Relaxed crystal structures

Cu4O(PO4)2 (Pnma), relaxed in r2SCAN+U:
{"group": "Pnma", "cell": {"a": 8.101, "b": 6.241, "c": 13.505}, "sites": [["Cu", "4c", 0.0698, 0.25, 0.0847], ["Cu", "4c", 0.3574, 0.25, 0.9435], ["Cu", "8d", 0.1451, 0.0055, 0.6562], ["P", "4c", 0.1566, 0.25, 0.4192], ["P", "4c", 0.4976, 0.25, 0.658], ["O", "4c", 0.092, 0.25, 0.5282], ["O", "4c", 0.0978, 0.25, 0.7433], ["O", "4c", 0.1206, 0.25, 0.9286], ["O", "4c", 0.3015, 0.25, 0.0882], ["O", "4c", 0.3413, 0.25, 0.4201], ["O", "8d", 0.0926, 0.0454, 0.366], ["O", "8d", 0.1104, 0.548, 0.153]]}

CuGaO3 (R-3), relaxed in r2SCAN+U:
{"group": "R-3", "cell": {"a": 4.978, "c": 13.4}, "sites": [["Cu", "6c", 0, 0, 0.1517], ["Ga", "6c", 0, 0, 0.3566], ["O", "18f", 0.0016, 0.3033, 0.7488]]}

CuFeO3 (R-3), relaxed in r2SCANh:
{"group": "R-3", "cell": {"a": 4.956, "c": 13.559}, "sites": [["Cu", "6c", 0, 0, 0.1541], ["Fe", "6c", 0, 0, 0.3574], ["O", "18f", 0.0026, 0.3071, 0.7507]]}

CuAs2O6 (C2/m), relaxed in r2SCAN+U:
{"group": "C2/m", "cell": {"a": 4.738, "b": 8.378, "c": 4.507, "beta": 94.78}, "sites": [["Cu", "2a", 0, 0, 0], ["As", "4h", 0, 0.3319, 0.5], ["O", "4i", 0.3474, 0, 0.2738], ["O", "8j", 0.1992, 0.182, 0.724]]}

CuAs2O6 (C2/c), relaxed in r2SCAN+U:
{"group": "C2/c", "cell": {"a": 4.768, "b": 8.329, "c": 9.013, "beta": 90.25}, "sites": [["Cu", "4a", 0, 0, 0], ["As", "4e", 0, 0.3594, 0.25], ["As", "4e", 0, 0.6916, 0.25], ["O", "8f", 0.3621, 0.024, 0.1381], ["O", "8f", 0.185, 0.2097, 0.3586], ["O", "8f", 0.18, 0.8436, 0.3656]]}

Cu11Mn13O32 (C2/m), relaxed in r2SCAN+U:
{"group": "C2/m", "cell": {"a": 10.523, "b": 5.791, "c": 19.131, "beta": 98.03}, "sites": [["Cu", "2a", 0, 0, 0], ["Cu", "4i", 0.1051, 0, 0.288], ["Cu", "4i", 0.154, 0, 0.4646], ["Cu", "4i", 0.3635, 0, 0.0337], ["Cu", "4i", 0.3707, 0, 0.6241], ["Cu", "4i", 0.4189, 0, 0.2174], ["Mn", "2d", 0, 0.5, 0.5], ["Mn", "4i", 0.1095, 0, 0.873], ["Mn", "4i", 0.2417, 0, 0.748], ["Mn", "8j", 0.1402, 0.2458, 0.1262], ["Mn", "8j", 0.1206, 0.2499, 0.6239], ["O", "4i", 0.0885, 0, 0.1826], ["O", "4i", 0.0748, 0, 0.685], ["O", "4i", 0.1977, 0, 0.074], ["O", "4i", 0.1665, 0, 0.5689], ["O", "4i", 0.3098, 0, 0.929], ["O", "4i", 0.3338, 0, 0.4375], ["O", "4i", 0.4035, 0, 0.8108], ["O", "4i", 0.4242, 0, 0.3211], ["O", "8j", 0.0446, 0.2764, 0.4332], ["O", "8j", 0.0281, 0.2275, 0.926], ["O", "8j", 0.1913, 0.2205, 0.8153], ["O", "8j", 0.2141, 0.2764, 0.3184]]}
